Relaxed crystal structures

FeF2·2H2O (C2/m), relaxed in r2SCAN+rVV10:
{"group": "C2/m", "cell": {"a": 6.267, "b": 7.778, "c": 3.163, "beta": 100.32}, "sites": [["Fe", "2a", 0, 0, 0], ["O", "4g", 0, 0.2655, 0], ["H", "8j", 0.1044, 0.3397, 0.1806], ["F", "4i", 0.2208, 0, 0.5964]]}

NH4FeF4 (I-4c2), relaxed in r2SCAN+rVV10:
{"group": "I-4c2", "cell": {"a": 5.258, "c": 12.861}, "sites": [["Fe", "4b", 0, 0, 0], ["N", "4c", 0, 0.5, 0.25], ["F", "8f", 0, 0, 0.1475], ["F", "8h", 0.18, 0.68, 0], ["H", "16i", -0.0019, 0.3388, 0.2045]]}

NH4FeS2 (C2/c), relaxed in r2SCAN+rVV10:
{"group": "C2/c", "cell": {"a": 7.204, "b": 11.28, "c": 5.437, "beta": 112.57}, "sites": [["Fe", "4e", 0, -0.0029, 0.25], ["N", "4e", 0, 0.3542, 0.25], ["S", "8f", 0.1915, 0.1084, 0.1014], ["H", "8f", 0.0704, 0.3004, 0.1588], ["H", "8f", 0.104, 0.407, 0.3893]]}

NH4FeS2 (C2/m), relaxed in r2SCAN+rVV10:
{"group": "C2/m", "cell": {"a": 12.188, "b": 5.385, "c": 6.84, "beta": 118.68}, "sites": [["N", "4i", 0.1697, 0, 0.6232], ["H", "4i", 0.168, 0, 0.774], ["H", "4i", 0.2619, 0, 0.6553], ["H", "8j", 0.1269, 0.157, 0.5332], ["Fe", "4g", 0, 0.2481, 0], ["S", "4i", 0.1636, 0, 0.0976], ["S", "4i", 0.4691, 0, 0.719]]}

NH4FeCl3 (Cm), relaxed in r2SCAN+rVV10:
{"group": "Cm", "cell": {"a": 12.092, "b": 6.986, "c": 5.802, "beta": 90.59}, "sites": [["N", "2a", 0, 0, 0], ["N", "2a", 0.3339, 0, 0.5015], ["H", "2a", 0.0282, 0, 0.1674], ["H", "2a", 0.3054, 0, 0.6672], ["H", "2a", 0.4188, 0, 0.5039], ["H", "2a", 0.9152, 0, 0.998], ["H", "4b", 0.0282, 0.12, 0.918], ["H", "4b", 0.3058, 0.1197, 0.4173], ["Fe", "2a", 0.6659, 0, 0.2502], ["Fe", "2a", 0.6682, 0, 0.7501], ["Cl", "2a", 0.5056, 0, 0.9892], ["Cl", "2a", 0.8284, 0, 0.5078], ["Cl", "4b", 0.0833, 0.2531, 0.4912], ["Cl", "4b", 0.2507, 0.2531, 0.01]]}

Fe2(NH3)2O3 (P-1), relaxed in r2SCAN+rVV10:
{"group": "P-1", "cell": {"a": 7.93, "b": 3.183, "c": 5.124, "alpha": 97.03, "beta": 93.84, "gamma": 98.08}, "sites": [["O", "1a", 0, 0, 0], ["Fe", "2i", 0.2087, 0.0487, 0.8949], ["O", "2i", 0.2746, 0.542, 0.7474], ["N", "2i", 0.3634, 0.1316, 0.2545], ["H", "2i", 0.4897, 0.2629, 0.2482], ["H", "2i", 0.3158, 0.2861, 0.4166], ["H", "2i", 0.3654, 0.8304, 0.2985]]}

NH4FeSe2 (C2/m), relaxed in r2SCAN+rVV10:
{"group": "C2/m", "cell": {"a": 12.589, "b": 5.602, "c": 7.119, "beta": 118.87}, "sites": [["N", "4i", 0.171, 0, 0.6208], ["H", "4i", 0.1679, 0, 0.7642], ["H", "4i", 0.2609, 0, 0.6549], ["H", "8j", 0.1298, 0.1508, 0.5332], ["Fe", "4g", 0, 0.2474, 0], ["Se", "4i", 0.1698, 0, 0.101], ["Se", "4i", 0.4705, 0, 0.7132]]}

FeCl2·2H2O (C2/m), relaxed in r2SCAN+rVV10:
{"group": "C2/m", "cell": {"a": 7.151, "b": 8.364, "c": 3.625, "beta": 97.54}, "sites": [["Fe", "2a", 0, 0, 0], ["O", "4g", 0, 0.2435, 0], ["H", "8j", 0.0844, 0.3123, 0.1636], ["Cl", "4i", 0.2425, 0, 0.5498]]}
